Relaxed structures: P42/mnm RuO2(110) on Cmcm BaPd(010)

2 cells of RuO2(110) on 2 of BaPd(010), with [1-10] along [10-1]; the film is strained by +4.1% and −1.0% in the plane and −0.7% along its normal. The learned potential PET-MAD placed the film on the substrate, for up to three pairs of terminations. DFT then relaxed up to 6 Å on each side of the interface, with the rest of the substrate held and the rest of the film rigid, and the same atoms of each slab alone.

The interface (8 Ba, 32 O, 8 Pd and 16 Ru atoms), relaxed in r2SCAN+rVV10:
64
Lattice="4.3947 4.611 0 -4.3947 4.611 0 0 0 35.84" pbc="T T F"
Ba -2.197 5.771 6.51
Ba 2.198 5.771 6.51
Pd -0.003 3.467 7.489
Pd -0.003 8.078 7.489
Pd 0.003 1.16 8.99
Pd 0.003 5.771 8.99
Ba -2.2 3.462 9.829
Ba 2.195 3.462 9.829
Ba -0.005 1.154 12.365
Ba -0.003 5.765 12.38
Pd -2.202 3.458 13.209
Pd 2.193 3.461 13.195
Pd -2.271 5.749 14.47
Pd 2.262 5.78 14.478
Ba 0.116 3.646 15.992
Ba -0.128 7.872 15.996
O 2.19 3.449 17.486
O -0.007 5.756 17.48
O -0.235 3.176 18.706
O -2.454 5.454 18.73
O 2.438 6.054 18.731
O 0.219 8.332 18.708
Ru -0.008 1.143 18.846
Ru 1.123 4.633 18.76
Ru -1.138 6.875 18.76
Ru -2.205 3.448 18.857
O 2.19 3.448 19.96
O -0.007 5.754 19.959
O -0.008 1.141 20.72
O -2.205 3.447 20.727
Ru -1.106 2.293 21.909
Ru 2.19 3.447 21.883
O 0.223 3.732 21.892
Ru -3.303 4.601 21.908
O 1.959 5.467 21.888
Ru -0.008 5.753 21.884
O -1.974 6.039 21.887
O -0.238 7.773 21.892
O -0.007 1.142 23.112
O -2.204 3.448 23.112
O 2.189 3.447 23.828
O -0.008 5.752 23.828
O -0.242 3.158 25.038
Ru 1.091 4.6 25.029
O -2.44 5.463 25.038
O 2.424 6.041 25.037
Ru -1.106 6.905 25.029
O 0.227 8.347 25.037
Ru -0.007 1.142 25.053
Ru -2.205 3.447 25.053
O 2.19 3.449 26.225
O -0.008 5.754 26.225
O -0.008 1.141 26.983
O -2.205 3.446 26.983
Ru 2.191 3.449 28.089
Ru -0.007 5.754 28.089
O 0.242 3.756 28.231
O 1.941 5.448 28.235
O -1.955 6.062 28.231
O -0.257 7.753 28.235
Ru -1.107 2.298 28.262
Ru -3.304 4.604 28.262
O -0.007 1.148 29.321
O -2.204 3.454 29.321

The strained slab of P42/mnm RuO2(110) alone (32 O and 16 Ru atoms), relaxed in r2SCAN+rVV10:
48
Lattice="4.3947 4.611 0 -4.3947 4.611 0 0 0 25.6" pbc="T T F"
O 2.192 3.445 6.963
O -0.006 5.751 6.963
Ru 1.093 4.598 8.011
Ru -1.105 6.903 8.011
O -0.255 3.145 8.072
O -2.453 5.45 8.072
O 2.44 6.05 8.071
O 0.243 8.356 8.071
Ru -0.006 1.139 8.205
Ru -2.203 3.445 8.205
O 2.191 3.445 9.298
O -0.007 5.75 9.298
O -0.007 1.138 10.058
O -2.205 3.444 10.058
Ru -1.106 2.291 11.246
Ru 2.19 3.443 11.216
O 0.225 3.73 11.224
Ru -3.303 4.596 11.246
O 1.958 5.463 11.225
Ru -0.007 5.749 11.216
O -1.972 6.035 11.224
O -0.24 7.768 11.225
O -0.007 1.137 12.442
O -2.205 3.443 12.442
O 2.189 3.442 13.158
O -0.009 5.747 13.158
Ru -0.008 1.137 14.383
O -0.243 3.153 14.369
Ru -2.205 3.443 14.383
Ru 1.091 4.595 14.36
O -2.44 5.459 14.369
O 2.424 6.037 14.367
Ru -1.107 6.9 14.36
O 0.226 8.342 14.367
O 2.189 3.444 15.556
O -0.008 5.749 15.556
O -0.008 1.136 16.313
O -2.206 3.441 16.313
Ru 2.19 3.444 17.42
Ru -0.007 5.75 17.42
Ru -1.107 2.294 17.593
O 0.242 3.751 17.561
Ru -3.305 4.599 17.593
O 1.94 5.443 17.566
O -1.955 6.057 17.561
O -0.257 7.749 17.566
O -0.008 1.144 18.652
O -2.205 3.449 18.652
